Relaxed structures from a DFT study of self-trapped holes (a peroxide at charge +2) in amorphous In-Ga-Zn oxide (In:Ga:Zn = 4:1:1)

They can include metastable forms and reference structures, such as a clean host or a free molecule. Learned potentials proposed many of the starting structures, and made any amorphous part.

A periodic cell (Ga12In48O102Zn12, charge +2), relaxed in r2SCAN:
174
Lattice="13.0452 0 0 0 13.0452 0 0 0 13.0452" pbc="T T T"
O 3.242 8.415 0.106
O 9.886 5.413 0.339
O 9.606 2.45 0.426
Ga 2.632 12.606 0.444
O 5.385 6.008 0.48
O 7.623 8.013 0.485
O 0.832 9.672 0.535
In 12.661 11.517 0.482
O 12.391 4.28 0.636
O 0.328 6.847 0.569
O 7.011 3.421 0.726
O 6.044 9.985 0.738
O 8.54 11.16 0.717
In 6.561 12.119 0.709
O 2.597 1.369 0.915
O 10.854 8.18 0.998
Zn 10.658 0.968 1.312
In 4.079 10.069 1.264
O 2.239 4.254 1.415
O 12.639 1.638 1.466
In 4.318 4.432 1.509
In 11.523 6.176 1.536
O 4.494 12.21 1.571
O 7.487 0.792 1.688
In 8.802 4.141 1.66
In 1.648 8.012 1.812
Zn 6.49 6.853 1.868
In 7.997 9.595 1.964
O 1.603 12.102 1.977
Ga 12.378 3.33 2.278
O 11.96 11.024 2.396
Ga 6.481 2.155 2.495
In 1.351 1.059 2.699
O 4.748 2.731 2.672
O 7.909 5.729 2.716
O 10.62 3.658 2.758
O 2.567 6.479 2.832
In 11.329 9.015 2.941
O 2.98 9.454 2.887
O 12.905 5.272 3.025
Zn 1.046 10.579 3.004
O 10.136 0.656 3.147
Ga 1.658 4.806 3.099
O 7.034 11.226 3.13
O 5.232 5.484 3.241
O 6.895 8.257 3.208
O 0.312 8.717 3.341
O 7.721 3.259 3.441
O 10.729 6.865 3.405
O 0.705 2.928 3.533
In 4.499 12.794 3.51
O 9.342 9.252 3.585
In 8.212 12.896 3.619
O 6.179 0.856 4
In 8.715 7.125 4.078
In 11.395 12.159 4.057
Ga 6.706 4.772 4.157
O 0.045 0.278 4.286
O 2.932 0.878 4.306
In 9.699 2.835 4.415
In 3.817 6.48 4.487
In 6.181 9.755 4.484
Zn 3.885 2.853 4.608
O 2.716 4.503 4.606
O 4.482 11.069 4.677
In 11.905 5.743 4.783
Ga 3.191 9.579 4.878
O 11.598 10.159 5.029
O 1.593 10.745 4.969
O 4.723 8.301 5.112
Zn 12.958 2.307 5.242
O 9.538 11.959 5.156
O 8.463 1.378 5.323
O 7.226 6.099 5.338
O 10.196 4.681 5.429
O 5.785 3.535 5.463
O 2.213 8.053 5.593
In 0.307 9.075 5.645
In 1.555 12.742 5.624
In 9.6 9.894 5.688
O 11.071 2.116 5.881
In 6.536 1.592 5.976
O 12.174 7.396 5.973
O 0 4.362 6.144
O 9.179 7.811 6.086
O 7.468 10.079 6.103
In 9.861 0.509 6.628
Zn 4.407 11.751 6.634
O 0.844 1.397 6.689
O 3.494 2.871 6.711
In 2.042 4.457 6.714
O 3.847 5.78 6.718
O 6.029 12.694 6.66
O 3.666 9.968 6.917
In 7.387 7.165 7.101
In 11.121 3.907 7.152
O 11.668 12.738 7.249
In 3.72 7.848 7.25
Ga 7.305 11.5 7.261
In 5.226 4.27 7.427
O 2.776 12.561 7.376
In 10.779 7.476 7.476
Zn 2.644 1.511 7.743
O 0.235 10.142 7.769
O 6.995 2.545 7.904
O 8.583 12.639 7.922
O 8.454 2.804 8.049
O 10.245 9.525 7.991
Ga 12.705 1.011 8.167
O 10.175 5.529 8.22
O 5.632 7.85 8.242
O 6.849 5.422 8.367
In 2.432 10.581 8.449
O 11.97 2.687 8.586
In 11.511 11.206 8.689
O 12.462 7.136 8.796
O 2.344 8.118 8.807
O 1.929 4.587 8.903
O 7.268 10.522 8.889
O 8.197 7.746 8.995
O 1.34 1.473 9.208
O 4.674 3.136 9.211
Zn 0.3 8.853 9.162
Zn 5.581 9.537 9.28
Ga 8.837 9.468 9.44
In 8.454 4.45 9.452
Ga 6.153 2.123 9.622
O 4.208 10.769 9.63
O 6.114 0.337 9.651
In 1.39 6.486 9.8
Ga 6.548 6.845 9.818
O 12.299 12.909 9.778
In 0.376 3.236 10.044
O 9.774 11.132 10.011
In 7.957 12.39 9.983
In 11.251 5.926 10.053
O 1.412 10.917 10.21
In 3.47 4.128 10.626
O 10.166 4.225 10.568
O 5.14 5.725 10.589
In 1.371 12.954 10.559
O 7.227 3.068 10.807
O 13.004 5.169 10.879
O 0.764 8.256 10.968
O 5.833 8.343 11.011
In 4.848 12.24 10.975
O 7.779 5.932 11.083
Zn 11.068 0.621 11.214
O 3.298 0.515 11.327
O 9.023 0.545 11.283
O 10.807 7.449 11.291
O 8.612 9.229 11.368
O 2.62 5.944 11.492
O 12.232 2.178 11.55
O 6.682 11.281 11.565
O 1.763 3.222 11.67
In 2.038 9.7 11.819
In 4.343 7.091 12.022
O 11.761 10.343 11.98
In 6.368 4.624 12.087
Ga 6.898 9.419 12.16
In 9.833 11.021 12.168
In 10.905 3.624 12.351
In 9.098 7.188 12.368
O 5.87 0.728 12.524
O 4.502 3.606 12.454
In 12.29 8.407 12.469
In 7.801 1.717 12.565
O 3.38 11.138 12.577
O 0.92 12.837 12.554
Zn 4.128 1.735 12.702
In 1.159 5.032 12.789
Zn 0.763 1.843 12.864
O 10.991 12.719 12.969

A periodic cell (Ga12In48O102Zn12, charge +2), relaxed in HSE06:
174
Lattice="13.0452 0 0 0 13.0452 0 0 0 13.0452" pbc="T T T"
O 3.248 8.413 0.103
O 9.606 2.452 0.413
O 9.885 5.411 0.367
Ga 2.608 12.609 0.409
O 5.387 6.005 0.488
O 7.646 8.023 0.485
O 0.827 9.659 0.534
In 12.647 11.499 0.469
O 12.384 4.274 0.643
O 0.339 6.833 0.579
O 7.035 3.437 0.708
O 6.04 9.983 0.732
O 8.515 11.133 0.679
In 6.558 12.12 0.697
O 2.582 1.361 0.915
O 10.893 8.161 1.014
Zn 10.648 0.955 1.29
In 4.078 10.078 1.255
O 2.259 4.293 1.42
O 12.628 1.635 1.465
In 4.331 4.431 1.511
In 11.529 6.171 1.541
O 4.517 12.202 1.577
O 7.476 0.789 1.696
In 8.803 4.134 1.668
In 1.646 8.013 1.815
Zn 6.514 6.858 1.863
In 7.994 9.601 1.967
O 1.598 12.106 1.956
Ga 12.359 3.318 2.286
O 11.976 11 2.383
Ga 6.487 2.141 2.522
In 1.337 1.043 2.689
O 4.766 2.743 2.668
O 7.911 5.725 2.729
O 10.595 3.604 2.776
O 2.526 6.498 2.872
In 11.34 9.002 2.933
O 2.98 9.462 2.871
O 12.887 5.246 3.036
Zn 1.054 10.578 2.989
O 10.134 0.553 3.102
Ga 1.65 4.811 3.1
O 7.059 11.213 3.142
O 6.911 8.264 3.215
O 5.216 5.487 3.257
O 0.312 8.712 3.342
O 10.729 6.851 3.412
O 0.692 2.906 3.527
O 7.709 3.272 3.455
In 4.5 12.785 3.506
O 9.358 9.24 3.566
In 8.222 12.885 3.607
O 6.173 0.846 4.01
In 11.394 12.132 4.029
In 8.721 7.125 4.079
Ga 6.693 4.784 4.162
O 0.037 0.253 4.281
O 2.927 0.856 4.288
In 9.67 2.906 4.473
In 3.803 6.485 4.489
In 6.183 9.752 4.486
Zn 3.88 2.866 4.612
O 2.703 4.505 4.607
O 4.492 11.065 4.673
In 11.921 5.763 4.79
Ga 3.191 9.579 4.871
O 11.593 10.151 5.023
O 1.594 10.744 4.959
O 4.712 8.305 5.09
Zn 12.945 2.274 5.234
O 9.548 11.954 5.159
O 8.473 1.384 5.302
O 7.247 6.094 5.345
O 5.782 3.525 5.48
O 10.227 4.707 5.459
O 2.21 8.069 5.602
In 0.309 9.08 5.628
In 1.556 12.735 5.605
In 9.594 9.888 5.659
O 11.055 2.138 5.889
In 6.553 1.589 5.974
O 12.179 7.408 5.98
O 9.175 7.822 6.091
O 7.476 10.109 6.084
O 0.017 4.386 6.153
In 9.867 0.5 6.599
Zn 4.413 11.749 6.629
O 0.826 1.365 6.689
O 3.472 2.885 6.721
In 2.046 4.47 6.721
O 3.844 5.786 6.713
O 6.032 12.708 6.67
O 3.661 9.964 6.916
In 7.392 7.145 7.112
In 11.17 3.926 7.162
In 3.713 7.853 7.249
Ga 7.319 11.518 7.251
O 2.772 12.557 7.348
O 11.645 12.752 7.273
In 5.215 4.271 7.428
In 10.785 7.483 7.475
Zn 2.62 1.501 7.727
O 0.235 10.161 7.785
O 6.988 2.554 7.898
O 8.58 12.671 7.912
O 8.406 2.854 8.038
O 10.249 9.516 8.011
Ga 12.701 1.007 8.181
O 10.203 5.534 8.226
O 5.626 7.853 8.229
O 6.839 5.425 8.376
In 2.445 10.599 8.441
O 12 2.699 8.588
In 11.503 11.208 8.678
O 12.456 7.141 8.804
O 2.342 8.095 8.804
O 1.932 4.597 8.909
O 7.283 10.54 8.875
O 8.174 7.754 8.992
Zn 0.328 8.84 9.146
O 1.341 1.459 9.22
O 4.678 3.166 9.221
Zn 5.596 9.543 9.276
Ga 8.832 9.476 9.431
In 8.452 4.463 9.463
Ga 6.156 2.147 9.616
O 4.241 10.814 9.578
O 6.122 0.363 9.671
In 1.395 6.481 9.814
Ga 6.539 6.854 9.822
O 12.307 12.894 9.775
O 9.772 11.145 10.01
In 7.962 12.408 9.973
In 0.39 3.233 10.052
In 11.264 5.931 10.056
O 1.462 10.912 10.214
In 3.473 4.14 10.638
O 10.155 4.259 10.587
O 5.141 5.738 10.61
In 1.364 12.937 10.559
O 7.222 3.087 10.803
O 13.011 5.166 10.872
O 0.769 8.254 10.973
O 5.83 8.348 11.017
In 4.856 12.248 10.957
O 7.77 5.937 11.088
Zn 11.062 0.621 11.208
O 9.006 0.576 11.263
O 10.809 7.412 11.329
O 3.287 0.47 11.376
O 8.612 9.228 11.353
O 12.22 2.192 11.544
O 2.623 5.942 11.5
O 6.67 11.285 11.552
O 1.763 3.231 11.672
In 2.029 9.689 11.835
In 4.348 7.089 12.037
O 11.747 10.311 12.002
In 6.366 4.627 12.087
Ga 6.906 9.431 12.157
In 9.832 10.997 12.157
In 10.9 3.629 12.353
In 9.089 7.167 12.366
O 5.884 0.731 12.531
O 4.507 3.605 12.456
In 12.297 8.386 12.474
O 0.891 12.828 12.541
In 7.798 1.729 12.558
O 3.361 11.122 12.59
Zn 4.135 1.731 12.72
In 1.158 5.029 12.793
Zn 0.743 1.839 12.863
O 10.979 12.694 12.946

A periodic cell (Ga12In48O102Zn12, charge +1, net moment 1 μB), relaxed in r2SCAN:
174
Lattice="13.0452 0 0 0 13.0452 0 0 0 13.0452" pbc="T T T"
O 3.24 8.409 0.113
O 9.887 5.426 0.332
O 9.596 2.45 0.392
O 5.388 6.016 0.45
Ga 2.613 12.629 0.39
O 7.625 8.027 0.49
O 0.817 9.673 0.545
In 12.644 11.524 0.509
O 7.023 3.441 0.648
O 12.385 4.282 0.621
O 0.314 6.859 0.585
O 6.038 9.99 0.747
O 8.534 11.163 0.72
In 6.564 12.129 0.723
O 2.578 1.383 0.91
O 10.857 8.198 1.025
Zn 10.632 0.977 1.306
In 4.072 10.08 1.275
O 2.248 4.304 1.401
O 12.624 1.635 1.465
In 4.331 4.439 1.479
In 11.505 6.183 1.548
In 8.784 4.144 1.627
O 4.504 12.217 1.577
O 7.483 0.793 1.704
In 1.634 8.031 1.827
Zn 6.485 6.858 1.852
O 1.598 12.1 1.945
In 7.996 9.604 1.972
Ga 12.381 3.335 2.263
O 11.942 11.066 2.433
Ga 6.473 2.13 2.526
O 4.747 2.723 2.622
In 1.357 1.051 2.689
O 10.617 3.674 2.708
O 7.909 5.738 2.698
O 2.535 6.509 2.871
O 2.976 9.464 2.897
O 12.894 5.267 3.023
In 11.327 9.045 2.957
Zn 1.042 10.616 3.029
Ga 1.656 4.821 3.091
O 7.03 11.235 3.15
O 10.114 0.683 3.151
O 5.232 5.508 3.202
O 6.895 8.259 3.207
O 7.723 3.262 3.396
O 10.735 6.883 3.419
O 0.309 8.754 3.358
O 0.725 2.931 3.505
In 4.521 12.778 3.523
O 9.338 9.269 3.593
In 8.203 12.907 3.673
O 6.178 0.867 4.035
Ga 6.695 4.771 4.136
In 8.718 7.121 4.075
In 11.385 12.209 4.116
O 0.083 0.261 4.279
O 2.949 0.873 4.294
In 9.718 2.807 4.354
In 3.828 6.461 4.493
In 6.18 9.744 4.494
Zn 3.896 2.863 4.587
O 2.715 4.506 4.596
O 4.481 11.054 4.688
In 11.897 5.731 4.793
Ga 3.19 9.569 4.89
O 1.605 10.754 4.988
O 4.718 8.288 5.114
O 11.592 10.181 5.053
Zn 12.999 2.34 5.239
O 9.53 12.009 5.203
O 7.229 6.095 5.323
O 8.449 1.436 5.356
O 5.734 3.562 5.363
O 10.171 4.67 5.379
O 2.206 8.064 5.62
In 1.592 12.758 5.631
In 0.303 9.088 5.659
In 9.589 9.923 5.69
O 11.124 2.097 5.77
In 6.515 1.63 6.026
O 12.184 7.396 5.971
O 13.037 4.355 6.13
O 9.176 7.823 6.077
O 7.467 10.08 6.105
O 6.035 12.677 6.638
In 9.835 0.652 6.728
O 0.87 1.401 6.692
O 3.476 2.867 6.692
In 2.031 4.454 6.71
O 3.852 5.759 6.729
Zn 4.417 11.739 6.656
O 3.687 9.955 6.937
In 11.037 3.862 7.125
In 7.411 7.131 7.105
O 11.643 12.779 7.241
In 3.724 7.826 7.265
Ga 7.308 11.504 7.258
In 5.216 4.193 7.423
O 2.792 12.559 7.401
In 10.778 7.491 7.461
Zn 2.674 1.524 7.783
O 6.709 2.634 7.838
O 0.223 10.159 7.778
O 8.574 12.637 7.941
O 10.23 9.545 7.976
O 9.361 2.662 8.065
Ga 12.724 1.011 8.156
O 10.172 5.556 8.179
O 5.646 7.819 8.241
O 6.901 5.392 8.372
In 2.437 10.556 8.461
O 12.012 2.693 8.556
In 11.474 11.232 8.656
O 12.428 7.18 8.819
O 2.335 8.127 8.813
O 1.866 4.608 8.889
O 7.254 10.52 8.887
O 8.207 7.755 8.992
O 1.345 1.469 9.225
Zn 0.264 8.896 9.195
O 4.495 3.077 9.252
In 8.439 4.235 9.316
Zn 5.583 9.51 9.28
Ga 8.825 9.478 9.437
Ga 6.046 2.099 9.5
O 6.064 0.308 9.651
O 4.2 10.729 9.662
In 1.338 6.5 9.785
Ga 6.587 6.811 9.816
O 12.287 12.907 9.769
In 0.363 3.253 10.036
In 11.182 5.93 10.029
O 9.761 11.135 10.011
In 7.924 12.393 9.984
O 1.409 10.904 10.219
In 3.43 4.145 10.648
O 10.094 4.232 10.558
O 5.126 5.724 10.559
In 1.338 12.939 10.559
O 7.177 3.032 10.701
O 12.947 5.18 10.873
O 0.744 8.261 10.98
O 5.839 8.339 11.013
In 4.832 12.22 10.991
O 7.768 5.933 11.094
Zn 11.052 0.623 11.211
O 9.007 0.545 11.271
O 10.793 7.442 11.306
O 3.263 0.464 11.411
O 8.603 9.236 11.367
O 12.206 2.186 11.532
O 2.592 5.966 11.475
O 6.675 11.282 11.575
O 1.723 3.242 11.681
In 2.03 9.687 11.835
In 6.364 4.615 12.026
In 4.341 7.096 12.001
O 11.751 10.349 12.001
Ga 6.891 9.419 12.168
In 9.821 11.022 12.165
In 10.892 3.645 12.328
In 9.062 7.172 12.345
O 5.865 0.726 12.529
In 7.78 1.733 12.524
O 4.493 3.609 12.452
In 12.269 8.408 12.481
O 0.877 12.846 12.549
O 3.369 11.122 12.591
Zn 4.14 1.741 12.726
In 1.135 5.059 12.784
Zn 0.732 1.857 12.859
O 10.973 12.723 12.968

A periodic cell (Ga12In48O102Zn12, charge +1, net moment 1 μB), relaxed in HSE06:
174
Lattice="13.0452 0 0 0 13.0452 0 0 0 13.0452" pbc="T T T"
O 3.247 8.412 0.107
O 9.597 2.452 0.381
O 9.888 5.426 0.36
Ga 2.588 12.63 0.362
O 5.388 6.016 0.458
O 7.649 8.034 0.488
O 0.814 9.664 0.545
In 12.634 11.513 0.497
O 7.055 3.463 0.614
O 12.383 4.281 0.63
O 0.326 6.847 0.595
O 6.038 9.988 0.743
O 8.515 11.138 0.689
In 6.565 12.131 0.712
O 2.565 1.371 0.912
O 10.896 8.178 1.04
Zn 10.623 0.973 1.293
In 4.075 10.088 1.264
O 2.263 4.338 1.408
O 12.616 1.635 1.462
In 4.339 4.442 1.481
In 8.783 4.138 1.634
In 11.513 6.178 1.556
O 4.529 12.205 1.588
O 7.473 0.786 1.72
In 1.636 8.033 1.827
Zn 6.504 6.859 1.852
O 1.58 12.105 1.923
In 7.994 9.607 1.974
Ga 12.368 3.326 2.271
O 11.941 11.041 2.412
Ga 6.474 2.109 2.56
O 4.762 2.732 2.609
In 1.338 1.039 2.683
O 10.598 3.629 2.719
O 7.907 5.729 2.712
O 2.503 6.527 2.902
O 2.976 9.474 2.877
O 12.877 5.247 3.037
In 11.336 9.028 2.95
Zn 1.053 10.611 3.01
O 10.111 0.627 3.132
Ga 1.645 4.831 3.092
O 5.218 5.511 3.212
O 6.91 8.265 3.213
O 7.061 11.217 3.164
O 7.716 3.265 3.4
O 10.73 6.862 3.428
O 0.31 8.751 3.352
O 0.708 2.911 3.504
In 4.508 12.768 3.52
O 9.352 9.251 3.575
In 8.208 12.896 3.66
O 6.161 0.85 4.045
Ga 6.684 4.777 4.139
In 8.719 7.119 4.077
In 11.384 12.181 4.074
O 0.069 0.234 4.269
O 2.935 0.85 4.278
In 9.702 2.829 4.384
In 3.816 6.464 4.492
In 6.185 9.74 4.496
Zn 3.889 2.883 4.583
O 2.698 4.513 4.596
O 4.49 11.046 4.679
In 11.896 5.731 4.805
Ga 3.191 9.567 4.881
O 11.59 10.168 5.044
O 1.605 10.749 4.976
O 4.708 8.291 5.089
O 9.547 11.993 5.189
O 8.447 1.422 5.339
Zn 12.986 2.338 5.252
O 7.245 6.091 5.328
O 5.723 3.554 5.354
O 10.191 4.661 5.404
O 2.204 8.076 5.625
In 0.306 9.086 5.636
In 1.577 12.746 5.612
In 9.589 9.908 5.664
O 11.099 2.1 5.791
In 6.516 1.617 6.02
O 12.192 7.398 5.969
O 13.04 4.357 6.136
O 9.178 7.825 6.082
O 7.482 10.101 6.087
Zn 4.417 11.733 6.645
O 6.035 12.673 6.647
In 9.844 0.598 6.672
O 0.847 1.365 6.69
O 3.444 2.883 6.699
In 2.025 4.471 6.717
O 3.847 5.765 6.719
O 3.68 9.947 6.933
In 7.421 7.109 7.115
In 11.043 3.866 7.151
In 3.718 7.829 7.261
Ga 7.319 11.512 7.251
O 11.627 12.782 7.271
In 5.195 4.181 7.413
O 2.782 12.55 7.367
In 10.799 7.504 7.46
Zn 2.64 1.511 7.757
O 6.646 2.628 7.802
O 0.227 10.176 7.791
O 8.572 12.662 7.928
O 10.239 9.538 7.994
O 9.324 2.747 8.1
Ga 12.714 1.013 8.172
O 10.208 5.585 8.192
O 5.639 7.823 8.228
O 6.898 5.396 8.381
In 2.453 10.576 8.452
O 12.04 2.707 8.559
In 11.478 11.229 8.656
O 12.445 7.187 8.822
O 2.342 8.113 8.813
O 1.865 4.623 8.89
O 7.271 10.537 8.879
O 8.18 7.768 8.991
O 1.346 1.456 9.233
Zn 0.308 8.885 9.181
O 4.505 3.121 9.271
Zn 5.597 9.519 9.277
In 8.44 4.314 9.38
Ga 8.824 9.485 9.431
Ga 6.053 2.13 9.487
O 4.235 10.784 9.608
O 6.085 0.344 9.678
In 1.356 6.498 9.799
Ga 6.571 6.829 9.814
O 12.297 12.895 9.772
In 0.375 3.256 10.038
In 11.219 5.947 10.033
O 9.764 11.148 10.012
In 7.934 12.412 9.973
O 1.458 10.903 10.221
O 10.113 4.275 10.579
O 5.131 5.744 10.583
In 1.339 12.928 10.554
O 7.177 3.06 10.692
In 3.431 4.151 10.666
O 12.968 5.183 10.871
O 0.755 8.262 10.989
O 5.837 8.349 11.019
In 4.845 12.236 10.972
O 7.766 5.936 11.088
Zn 11.052 0.626 11.212
O 8.996 0.574 11.254
O 10.799 7.417 11.338
O 3.263 0.437 11.439
O 8.607 9.237 11.356
O 12.198 2.203 11.528
O 2.602 5.962 11.486
O 6.667 11.29 11.566
O 1.723 3.251 11.681
In 2.022 9.684 11.851
In 6.356 4.622 12.026
In 4.347 7.099 12.017
O 11.739 10.323 12.024
Ga 6.902 9.433 12.166
In 9.822 11.004 12.157
In 10.892 3.651 12.338
In 9.061 7.155 12.344
O 5.883 0.734 12.542
In 7.778 1.751 12.508
O 4.496 3.61 12.461
In 12.279 8.392 12.487
O 0.856 12.84 12.531
O 3.352 11.114 12.603
Zn 4.148 1.736 12.747
In 1.136 5.057 12.788
Zn 0.716 1.854 12.855
O 10.963 12.704 12.956
